Relaxed crystal structures

LiLuS2 (R-3m), relaxed in HSE06:
{"group": "R-3m", "cell": {"a": 3.827, "c": 18.408}, "sites": [["Li", "3a", 0, 0, 0], ["Lu", "3b", 0, 0, 0.5], ["S", "6c", 0, 0, 0.249]]}

KLuS2 (R-3m), relaxed in HSE06:
{"group": "R-3m", "cell": {"a": 3.968, "c": 21.968}, "sites": [["K", "3a", 0, 0, 0], ["Lu", "3b", 0, 0, 0.5], ["S", "6c", 0, 0, 0.233]]}

RbLaS2 (R-3m), relaxed in HSE06:
{"group": "R-3m", "cell": {"a": 4.309, "c": 22.982}, "sites": [["Rb", "3a", 0, 0, 0], ["La", "3b", 0, 0, 0.5], ["S", "6c", 0, 0, 0.2328]]}

CsLuS2 (P63/mmc), relaxed in HSE06:
{"group": "P6_3/mmc", "cell": {"a": 4.018, "c": 15.993}, "sites": [["Cs", "2c", "1/3", "2/3", 0.25], ["Lu", "2a", 0, 0, 0], ["S", "4f", "1/3", "2/3", 0.5898]]}

RbAcS2 (R-3m), relaxed in HSE06:
{"group": "R-3m", "cell": {"a": 4.448, "c": 23.095}, "sites": [["Rb", "3a", 0, 0, 0], ["Ac", "3b", 0, 0, 0.5], ["S", "6c", 0, 0, 0.2346]]}

KAcS2 (R-3m), relaxed in HSE06:
{"group": "R-3m", "cell": {"a": 4.42, "c": 22.131}, "sites": [["K", "3a", 0, 0, 0], ["Ac", "3b", 0, 0, 0.5], ["S", "6c", 0, 0, 0.2381]]}

RbLaSe2 (R-3m), relaxed in HSE06:
{"group": "R-3m", "cell": {"a": 4.459, "c": 23.878}, "sites": [["Rb", "3a", 0, 0, 0], ["La", "3b", 0, 0, 0.5], ["Se", "6c", 0, 0, 0.234]]}

KAcS2 (P63/mmc), relaxed in HSE06:
{"group": "P6_3/mmc", "cell": {"a": 4.405, "c": 14.957}, "sites": [["K", "2c", "1/3", "2/3", 0.25], ["Ac", "2a", 0, 0, 0], ["S", "4f", "1/3", "2/3", 0.6063]]}

CsLuS2 (I-42d), relaxed in HSE06:
{"group": "I-42d", "cell": {"a": 7.577, "c": 10.277}, "sites": [["Lu", "4a", 0, 0, 0], ["Cs", "4b", 0, 0, 0.5], ["S", "8d", 0.1462, 0.25, 0.125]]}

NaAcS2 (R-3m), relaxed in HSE06:
{"group": "R-3m", "cell": {"a": 4.354, "c": 20.042}, "sites": [["Na", "3a", 0, 0, 0], ["Ac", "3b", 0, 0, 0.5], ["S", "6c", 0, 0, 0.2469]]}

NaAcS2 (I41/amd), relaxed in HSE06:
{"group": "I4_1/amd", "origin": 1, "cell": {"a": 5.936, "c": 12.647}, "sites": [["Ac", "4a", 0, 0, 0], ["Na", "4b", 0, 0, 0.5], ["S", "8e", 0, 0, 0.2356]]}

RbAcS2 (P63/mmc), relaxed in HSE06:
{"group": "P6_3/mmc", "cell": {"a": 4.438, "c": 15.499}, "sites": [["Rb", "2c", "1/3", "2/3", 0.25], ["Ac", "2a", 0, 0, 0], ["S", "4f", "1/3", "2/3", 0.6016]]}

RbAcS2 (P63/mmc), relaxed in HSE06:
{"group": "P6_3/mmc", "cell": {"a": 4.443, "c": 30.891}, "sites": [["Rb", "2a", 0, 0, 0], ["Rb", "2c", "1/3", "2/3", 0.25], ["Ac", "4f", "1/3", "2/3", 0.6247], ["S", "4f", "1/3", "2/3", 0.0739], ["S", "4e", 0, 0, 0.1756]]}

RbAcS2 (P63mc), relaxed in HSE06:
{"group": "P6_3mc", "cell": {"a": 4.423, "c": 15.713}, "sites": [["Rb", "2b", "1/3", "2/3", 0.747], ["Ac", "2b", "1/3", "2/3", 0.0017], ["S", "2a", 0, 0, 0.1034], ["S", "2b", "1/3", "2/3", 0.4007]]}
